Relaxed structures from a DFT study of AlMe2(OiPr) adsorbed on β-Si3N4(0001) with 6.0 OH and 6.0 NH per nm²

They can include metastable forms and reference structures, such as a clean host or a free molecule. Learned potentials proposed many of the starting structures, and made any amorphous part.

A slab (AlC5H49N60O10Si45), relaxed in r2SCAN+rVV10 with the first 60 atoms held:
170
Lattice="13.1581 0 0 -6.5791 11.3953 0 0 0 32" pbc="T T F"
H 10.907 0.976 5
H 6.859 1.361 5
H 1.971 1.461 5
H 4.328 4.775 5
H 0.28 5.159 5
H 8.55 5.26 5
H -2.251 8.573 5
H 6.859 8.957 5
H 1.971 9.058 5
H 4.546 1.866 5.36
H -0.657 2.727 5.36
H 9.268 3.005 5.359
H -2.033 5.664 5.36
H 5.922 6.525 5.36
H 2.689 6.803 5.359
H 4.546 9.463 5.36
H -0.657 10.323 5.36
H -3.89 10.602 5.359
N 8.772 0 6.197
Si 10.487 0.212 6.197
Si 7.731 1.379 6.197
Si 1.52 2.207 6.197
N -0.203 2.392 6.197
N 4.609 2.426 6.197
N 8.752 2.779 6.197
N 2.193 3.798 6.197
Si 3.908 4.011 6.197
Si 1.152 5.177 6.197
Si 8.099 6.006 6.197
N -1.97 6.225 6.197
N 6.376 6.191 6.197
N 2.173 6.577 6.197
N -4.386 7.597 6.197
Si -2.672 7.809 6.197
Si 7.731 8.975 6.197
Si 1.52 9.804 6.197
N -0.203 9.989 6.197
N 4.609 10.023 6.197
N -4.406 10.375 6.197
N 4.386 0 7.649
N 10.985 1.02 7.649
N 1.97 1.372 7.649
N 6.782 1.406 7.649
Si 5.059 1.591 7.649
Si -1.152 2.42 7.649
Si 9.251 3.586 7.649
N -2.193 3.799 7.649
N 4.406 4.818 7.649
N 0.203 5.205 7.649
N 8.549 5.171 7.649
Si -1.52 5.389 7.649
Si 5.427 6.218 7.649
Si 2.672 7.384 7.649
N 4.386 7.597 7.649
N -2.173 8.617 7.649
N 1.97 8.969 7.649
N 6.782 9.003 7.649
Si 5.059 9.188 7.649
Si -1.152 10.017 7.649
Si -3.908 11.183 7.649
N 8.772 0 9.13
Si 10.493 0.201 9.101
Si 7.739 1.395 9.102
Si 1.502 2.208 9.098
N -0.224 2.397 9.103
N 4.619 2.412 9.101
N 8.771 2.789 9.099
N 2.194 3.796 9.114
Si 3.914 3.995 9.096
Si 1.158 5.181 9.102
Si 8.086 6.004 9.099
N -1.96 6.213 9.1
N 6.361 6.192 9.096
N 2.191 6.583 9.097
N 8.766 7.594 9.11
Si -2.673 7.798 9.1
Si 7.741 8.987 9.097
Si 1.502 9.808 9.094
N -0.222 9.991 9.1
N 4.613 10.007 9.1
N -4.402 10.394 9.1
N 4.411 4.801 10.545
N 8.521 5.168 10.548
Si 2.692 7.405 10.534
N -2.208 8.617 10.542
N 1.956 8.97 10.546
N 4.371 0.01 10.648
N 10.996 0.989 10.56
N 1.931 1.382 10.554
N 6.801 1.426 10.554
Si 5.081 1.585 10.565
Si -1.168 2.411 10.568
Si 9.25 3.603 10.566
N 0.231 5.231 10.562
Si -1.497 5.402 10.573
Si 5.429 6.199 10.561
N 6.804 9.033 10.551
Si 5.089 9.187 10.559
Si -1.189 10.005 10.553
Si -3.924 11.207 10.565
N -2.187 3.806 10.662
N 4.402 7.597 10.652
N -2 6.283 11.937
N -0.174 10.033 11.914
Si 10.466 0.214 12.026
Si 7.721 1.345 12.032
Si 1.536 2.239 12.014
N -0.17 2.438 11.978
N 4.567 2.448 11.968
N 8.771 2.705 11.955
Si 3.893 4.019 12.008
Si 1.15 5.186 12.037
Si 8.133 6.015 12.018
N 6.421 6.214 11.966
N 2.214 6.57 11.992
Si -2.682 7.836 12.028
Si 7.736 8.957 12.019
Si 1.49 9.817 11.985
N 4.561 10.033 11.966
N -4.405 10.341 11.98
N 2.194 3.822 12.122
N 8.767 7.601 12.127
N 2.19 11.367 12.189
H 4.12 1.827 12.642
H 9.518 2.655 12.646
H -0.497 3.131 12.649
H 3.034 6.365 12.571
H 6.115 6.925 12.63
H -3.637 10.262 12.646
H 4.167 9.398 12.655
H -2.132 5.707 12.761
H 1.904 7.808 12.818
H -0.631 10.355 12.759
H 5.258 5.211 13.245
O 1.855 8.772 13.241
H 1.875 0.467 13.251
O 10.939 1.064 13.336
O 2.061 1.417 13.322
O 6.763 1.372 13.343
H 11.852 1.383 13.254
H 6.042 2.013 13.26
H 8.406 4.24 13.277
O 4.337 4.907 13.306
O 8.616 5.184 13.334
O -2.234 8.702 13.325
O 6.757 8.916 13.328
H 6.065 9.592 13.293
O 0.23 5.206 13.365
H 0.023 6.083 13.78
H -1.469 8.334 13.853
O -0.26 7.554 14.714
H -1.773 5.289 14.821
H -2.829 6.71 15.013
Al 1.221 8.568 15.03
H 1.607 11.109 15.212
H 2.736 6.489 15.336
H -0.112 10.792 15.298
C -2.059 6.101 15.491
C 0.866 10.404 15.601
C 2.614 7.455 15.84
H 3.592 7.949 15.818
C -0.862 6.945 15.89
H -0.102 6.292 16.34
H -2.501 5.646 16.379
H -1.971 8.711 16.439
H 0.905 10.49 16.692
H 2.418 7.225 16.892
C -1.267 8.011 16.895
H -0.409 8.578 17.259
H -1.749 7.548 17.758

A slab (AlC5H49N60O10Si45), relaxed in r2SCAN+rVV10 with the first 60 atoms held:
170
Lattice="13.1581 0 0 -6.5791 11.3953 0 0 0 32" pbc="T T F"
H 10.907 0.976 5
H 6.859 1.361 5
H 1.971 1.461 5
H 4.328 4.775 5
H 0.28 5.159 5
H 8.55 5.26 5
H -2.251 8.573 5
H 6.859 8.957 5
H 1.971 9.058 5
H 4.546 1.866 5.36
H -0.657 2.727 5.36
H 9.268 3.005 5.359
H -2.033 5.664 5.36
H 5.922 6.525 5.36
H 2.689 6.803 5.359
H 4.546 9.463 5.36
H -0.657 10.323 5.36
H -3.89 10.602 5.359
N 8.772 0 6.197
Si 10.487 0.212 6.197
Si 7.731 1.379 6.197
Si 1.52 2.207 6.197
N -0.203 2.392 6.197
N 4.609 2.426 6.197
N 8.752 2.779 6.197
N 2.193 3.798 6.197
Si 3.908 4.011 6.197
Si 1.152 5.177 6.197
Si 8.099 6.006 6.197
N -1.97 6.225 6.197
N 6.376 6.191 6.197
N 2.173 6.577 6.197
N -4.386 7.597 6.197
Si -2.672 7.809 6.197
Si 7.731 8.975 6.197
Si 1.52 9.804 6.197
N -0.203 9.989 6.197
N 4.609 10.023 6.197
N -4.406 10.375 6.197
N 4.386 0 7.649
N 10.985 1.02 7.649
N 1.97 1.372 7.649
N 6.782 1.406 7.649
Si 5.059 1.591 7.649
Si -1.152 2.42 7.649
Si 9.251 3.586 7.649
N -2.193 3.799 7.649
N 4.406 4.818 7.649
N 0.203 5.205 7.649
N 8.549 5.171 7.649
Si -1.52 5.389 7.649
Si 5.427 6.218 7.649
Si 2.672 7.384 7.649
N 4.386 7.597 7.649
N -2.173 8.617 7.649
N 1.97 8.969 7.649
N 6.782 9.003 7.649
Si 5.059 9.188 7.649
Si -1.152 10.017 7.649
Si -3.908 11.183 7.649
N 8.772 0 9.129
Si 10.491 0.195 9.094
Si 7.737 1.39 9.101
Si 1.513 2.211 9.103
N -0.217 2.404 9.097
N 4.615 2.406 9.103
N 8.764 2.79 9.1
N 2.195 3.8 9.115
Si 3.915 3.995 9.098
Si 1.162 5.19 9.095
Si 8.083 6.01 9.097
N -1.964 6.211 9.096
N 6.357 6.185 9.1
N 2.181 6.593 9.101
N -4.381 7.594 9.11
Si -2.664 7.8 9.099
Si 7.741 8.98 9.099
Si 1.502 9.803 9.102
N -0.222 10 9.1
N 4.616 10.006 9.099
N -4.401 10.39 9.101
N 10.99 1.009 10.544
Si -1.181 2.428 10.533
N 0.216 5.218 10.545
N -2.157 8.594 10.548
N 6.8 8.974 10.541
N 1.933 1.383 10.564
N 6.803 1.431 10.56
Si 5.075 1.581 10.568
Si 9.236 3.613 10.559
N 4.416 4.779 10.554
N 8.512 5.175 10.551
Si -1.504 5.402 10.561
Si 5.414 6.193 10.566
Si 2.666 7.406 10.565
N 4.385 7.58 10.649
N 1.943 8.976 10.554
Si 5.088 9.162 10.553
Si -1.166 10.008 10.567
Si -3.93 11.196 10.574
N 4.377 0.001 10.663
N -2.202 3.813 10.651
N 4.557 10.029 11.913
N -4.443 10.321 11.94
Si 10.488 0.183 11.983
Si 7.739 1.361 12.026
Si 1.51 2.201 12.037
N -0.219 2.432 11.991
N 4.552 2.432 11.978
N 8.767 2.733 11.966
Si 3.871 4.009 12.014
Si 1.151 5.161 12.009
Si 8.112 6.019 12.019
N 6.404 6.208 11.98
N -2.013 6.253 11.966
N 2.175 6.53 11.968
Si -2.697 7.835 12.018
Si 7.712 8.953 12.027
Si 1.554 9.813 12.032
N -0.149 10.04 11.957
N 2.172 3.787 12.123
N 8.77 7.591 12.127
N 8.797 0.012 12.187
H 4.117 1.802 12.65
H -0.452 3.245 12.571
H -2.476 5.633 12.63
H 2.936 6.453 12.642
H 6.091 6.916 12.645
H -0.479 10.712 12.647
H 9.514 2.708 12.655
H 12.021 1.547 12.813
H 4.5 9.469 12.757
H -3.88 10.497 12.764
O 11.208 1.026 13.236
H 5.237 5.191 13.249
H -0.563 5.747 13.246
O 6.767 1.344 13.336
H 6.035 1.977 13.255
H 8.398 4.256 13.294
O 4.321 4.875 13.322
O 0.16 5.101 13.306
O 8.637 5.193 13.328
H 1.819 8.028 13.265
O -2.221 8.668 13.334
O 6.734 8.903 13.321
H -1.298 8.958 13.279
O 2.016 8.973 13.344
O 1.948 1.395 13.368
H 1.297 0.777 13.785
H 6.651 9.754 13.842
O 6.704 11.165 14.72
H -3.742 11.12 14.927
Al 11.696 0.609 15.032
H -4.346 9.444 14.951
H -0.313 2.92 15.294
H 3.723 9.818 15.33
H 2.683 11.224 15.275
C -4.284 10.378 15.514
C 3.65 10.864 15.643
H 11.144 3.023 15.732
C -1.128 2.382 15.793
C -5.666 10.869 15.907
H 6.634 8.915 16.207
H -3.696 10.18 16.411
H 1.018 0.411 16.469
H 3.577 10.857 16.735
C 6.784 9.838 16.772
H -0.861 2.344 16.854
H 5.812 10.19 17.117
H 7.39 9.608 17.65

A slab (AlC5H49N60O10Si45), relaxed in r2SCAN+rVV10 with the first 60 atoms held:
170
Lattice="13.1581 0 0 -6.5791 11.3953 0 0 0 32" pbc="T T F"
H 10.907 0.976 5
H 6.859 1.361 5
H 1.971 1.461 5
H 4.328 4.775 5
H 0.28 5.159 5
H 8.55 5.26 5
H -2.251 8.573 5
H 6.859 8.957 5
H 1.971 9.058 5
H 4.546 1.866 5.36
H -0.657 2.727 5.36
H 9.268 3.005 5.359
H -2.033 5.664 5.36
H 5.922 6.525 5.36
H 2.689 6.803 5.359
H 4.546 9.463 5.36
H -0.657 10.323 5.36
H -3.89 10.602 5.359
N 8.772 0 6.197
Si 10.487 0.212 6.197
Si 7.731 1.379 6.197
Si 1.52 2.207 6.197
N -0.203 2.392 6.197
N 4.609 2.426 6.197
N 8.752 2.779 6.197
N 2.193 3.798 6.197
Si 3.908 4.011 6.197
Si 1.152 5.177 6.197
Si 8.099 6.006 6.197
N -1.97 6.225 6.197
N 6.376 6.191 6.197
N 2.173 6.577 6.197
N -4.386 7.597 6.197
Si -2.672 7.809 6.197
Si 7.731 8.975 6.197
Si 1.52 9.804 6.197
N -0.203 9.989 6.197
N 4.609 10.023 6.197
N -4.406 10.375 6.197
N 4.386 0 7.649
N 10.985 1.02 7.649
N 1.97 1.372 7.649
N 6.782 1.406 7.649
Si 5.059 1.591 7.649
Si -1.152 2.42 7.649
Si 9.251 3.586 7.649
N -2.193 3.799 7.649
N 4.406 4.818 7.649
N 0.203 5.205 7.649
N 8.549 5.171 7.649
Si -1.52 5.389 7.649
Si 5.427 6.218 7.649
Si 2.672 7.384 7.649
N 4.386 7.597 7.649
N -2.173 8.617 7.649
N 1.97 8.969 7.649
N 6.782 9.003 7.649
Si 5.059 9.188 7.649
Si -1.152 10.017 7.649
Si -3.908 11.183 7.649
Si 10.485 0.201 9.099
Si 7.741 1.391 9.097
Si 1.502 2.212 9.094
N -0.222 2.395 9.099
N 4.612 2.409 9.101
N 8.757 2.797 9.1
N 2.192 3.799 9.13
Si 3.914 3.999 9.101
Si 1.16 5.194 9.103
Si 8.081 6.007 9.098
N -1.96 6.21 9.101
N 6.356 6.195 9.102
N 2.191 6.588 9.1
N -4.385 7.595 9.114
Si -2.664 7.794 9.096
Si 7.738 8.98 9.101
Si 1.507 9.803 9.1
N -0.219 9.991 9.097
N 4.618 10.011 9.1
N -4.389 10.382 9.098
N 2.187 11.393 9.11
N 10.954 1.018 10.54
N 1.955 1.373 10.546
N -2.168 8.599 10.546
N 1.942 8.968 10.549
Si -3.889 11.203 10.537
N 6.803 1.438 10.551
Si 5.088 1.59 10.56
Si -1.188 2.408 10.553
Si 9.236 3.611 10.565
N 10.952 3.808 10.649
N 4.417 4.788 10.559
N 0.222 5.226 10.555
N 8.51 5.181 10.554
Si -1.498 5.384 10.566
Si 5.411 6.209 10.567
Si 2.67 7.403 10.567
N 6.809 9.027 10.559
Si 5.082 9.198 10.571
Si -1.149 9.997 10.563
N 4.401 -0.001 10.655
N 4.391 7.603 10.66
N -0.172 2.436 11.916
N 4.577 10.078 11.936
Si 10.476 0.235 12.023
Si 7.736 1.363 12.019
Si 1.495 2.225 11.984
N 4.56 2.436 11.966
N 8.754 2.747 11.979
Si 3.888 4.014 12.026
Si 1.142 5.147 12.033
Si 8.114 6.038 12.014
N -2.012 6.247 11.968
N 6.408 6.236 11.977
N 2.189 6.508 11.958
Si -2.687 7.818 12.009
Si 7.724 8.984 12.036
Si 1.557 9.816 12.02
N -0.156 10.012 11.968
N -4.371 10.368 11.994
N 8.769 0.009 12.127
N -4.387 7.621 12.123
N 2.191 3.775 12.187
H 9.522 2.668 12.646
H -2.461 5.626 12.642
H 2.938 6.457 12.647
H 6.08 6.928 12.649
H -3.553 10.165 12.577
H -0.463 10.72 12.634
H 4.161 1.804 12.655
H -0.614 2.81 12.748
H 1.912 0.229 12.825
H 4.459 9.5 12.76
O 1.88 1.192 13.241
O 10.931 1.092 13.325
O 6.757 1.323 13.327
H 6.063 1.996 13.291
H 8.452 4.266 13.252
O 4.36 4.865 13.336
O 0.183 5.16 13.345
H 5.274 5.182 13.255
O 8.639 5.216 13.323
H -0.538 5.803 13.268
H 1.836 8.051 13.294
O -2.245 8.704 13.308
H -1.324 9.008 13.253
O 2.05 8.994 13.338
O 6.788 9.007 13.354
H 11.764 0.785 13.771
H 6.632 9.891 13.781
O 6.403 11.365 14.68
Al 1.298 0.959 15.052
H 4.724 10.3 15.156
H -0.025 3.184 15.334
H -3.745 10.278 15.318
H 1.702 3.474 15.396
H 3.747 0.371 15.547
C 0.921 2.765 15.692
C 5.535 10.807 15.699
C -3.796 11.283 15.753
H 10.996 1.252 15.938
H 6.749 9.022 15.926
C 6.272 9.782 16.544
C 11.504 0.509 16.553
H 0.878 2.796 16.786
H -3.833 11.144 16.837
H 12.273 1.012 17.143
H 10.776 0.08 17.243
H 5.571 9.288 17.22
H 7.041 10.264 17.151

A slab (AlC5H49N60O10Si45), relaxed in r2SCAN+rVV10 with the first 60 atoms held:
170
Lattice="13.1581 0 0 -6.5791 11.3953 0 0 0 32" pbc="T T F"
H 10.907 0.976 5
H 6.859 1.361 5
H 1.971 1.461 5
H 4.328 4.775 5
H 0.28 5.159 5
H 8.55 5.26 5
H -2.251 8.573 5
H 6.859 8.957 5
H 1.971 9.058 5
H 4.546 1.866 5.36
H -0.657 2.727 5.36
H 9.268 3.005 5.359
H -2.033 5.664 5.36
H 5.922 6.525 5.36
H 2.689 6.803 5.359
H 4.546 9.463 5.36
H -0.657 10.323 5.36
H -3.89 10.602 5.359
N 8.772 0 6.197
Si 10.487 0.212 6.197
Si 7.731 1.379 6.197
Si 1.52 2.207 6.197
N -0.203 2.392 6.197
N 4.609 2.426 6.197
N 8.752 2.779 6.197
N 2.193 3.798 6.197
Si 3.908 4.011 6.197
Si 1.152 5.177 6.197
Si 8.099 6.006 6.197
N -1.97 6.225 6.197
N 6.376 6.191 6.197
N 2.173 6.577 6.197
N -4.386 7.597 6.197
Si -2.672 7.809 6.197
Si 7.731 8.975 6.197
Si 1.52 9.804 6.197
N -0.203 9.989 6.197
N 4.609 10.023 6.197
N -4.406 10.375 6.197
N 4.386 0 7.649
N 10.985 1.02 7.649
N 1.97 1.372 7.649
N 6.782 1.406 7.649
Si 5.059 1.591 7.649
Si -1.152 2.42 7.649
Si 9.251 3.586 7.649
N -2.193 3.799 7.649
N 4.406 4.818 7.649
N 0.203 5.205 7.649
N 8.549 5.171 7.649
Si -1.52 5.389 7.649
Si 5.427 6.218 7.649
Si 2.672 7.384 7.649
N 4.386 7.597 7.649
N -2.173 8.617 7.649
N 1.97 8.969 7.649
N 6.782 9.003 7.649
Si 5.059 9.188 7.649
Si -1.152 10.017 7.649
Si -3.908 11.183 7.649
Si 10.485 0.201 9.099
Si 7.741 1.391 9.098
Si 1.502 2.212 9.093
N -0.222 2.396 9.098
N 4.614 2.409 9.101
N 8.756 2.798 9.1
N 2.193 3.799 9.129
Si 3.914 3.999 9.102
Si 1.16 5.194 9.103
Si 8.081 6.007 9.098
N -1.96 6.211 9.101
N 6.355 6.195 9.102
N 2.191 6.588 9.1
N -4.385 7.595 9.114
Si -2.665 7.795 9.096
Si 7.737 8.979 9.104
Si 1.507 9.803 9.1
N -0.218 9.991 9.096
N 4.619 10.011 9.101
N -4.389 10.382 9.098
N 2.187 11.393 9.111
N 10.952 1.021 10.54
N 1.955 1.374 10.543
Si -1.19 2.411 10.549
N -2.167 8.6 10.545
N 1.943 8.968 10.549
Si -3.889 11.204 10.536
N 6.805 1.436 10.552
Si 5.089 1.59 10.56
Si 9.234 3.612 10.565
N 10.95 3.81 10.646
N 4.418 4.787 10.56
N 0.223 5.226 10.555
N 8.51 5.182 10.554
Si -1.498 5.385 10.565
Si 5.411 6.208 10.568
Si 2.671 7.402 10.568
N 6.811 9.027 10.564
Si 5.084 9.197 10.571
Si -1.149 9.998 10.562
N 4.401 0 10.654
N 4.392 7.602 10.66
N -0.175 2.444 11.909
N 4.583 10.079 11.935
Si 10.482 0.236 12.023
Si 7.738 1.361 12.02
Si 1.49 2.226 11.979
N 4.561 2.435 11.968
N 8.755 2.746 11.979
Si 3.889 4.013 12.027
Si 1.143 5.145 12.033
Si 8.116 6.04 12.014
N -2.011 6.247 11.968
N 6.409 6.236 11.978
N 2.189 6.507 11.959
Si -2.685 7.819 12.008
Si 7.723 8.985 12.044
Si 1.558 9.816 12.02
N -0.155 10.017 11.964
N -4.371 10.372 11.996
N 8.774 0.008 12.133
N -4.384 7.622 12.121
N 2.191 3.773 12.188
H 9.523 2.672 12.647
H -2.459 5.627 12.642
H 2.938 6.456 12.647
H 6.083 6.93 12.649
H -3.551 10.169 12.578
H -0.464 10.723 12.632
H 4.163 1.801 12.655
H -0.624 2.793 12.748
H 1.903 0.217 12.804
H 4.501 9.513 12.771
O 1.855 1.185 13.229
O 10.951 1.092 13.323
O 6.76 1.321 13.329
H 6.063 1.992 13.292
H 8.451 4.269 13.255
O 4.362 4.864 13.336
O 0.187 5.157 13.348
H 5.275 5.183 13.252
O 8.642 5.218 13.322
H -0.534 5.799 13.276
H 1.828 8.04 13.277
O -2.241 8.704 13.306
H -1.321 9.009 13.252
O 2.034 8.985 13.337
O 6.796 8.989 13.366
H 11.761 0.75 13.783
H 6.624 9.845 13.848
O 6.404 11.311 14.735
H 3.836 10.412 14.761
Al 1.326 0.901 15.037
H 4.93 9.086 15.23
H -3.709 10.216 15.203
H 3.812 0.301 15.296
H 0.024 3.132 15.283
C 4.492 10.037 15.545
C -3.708 11.231 15.616
H 1.716 3.363 15.667
C 0.884 2.658 15.767
C 5.579 11.035 15.899
H 11.683 0.588 16.19
H 3.868 9.843 16.418
H -3.634 11.116 16.701
H 0.648 2.61 16.836
H 6.97 9.63 16.765
C 6.424 10.53 17.057
H -6.011 11.275 17.395
H 5.784 10.288 17.907
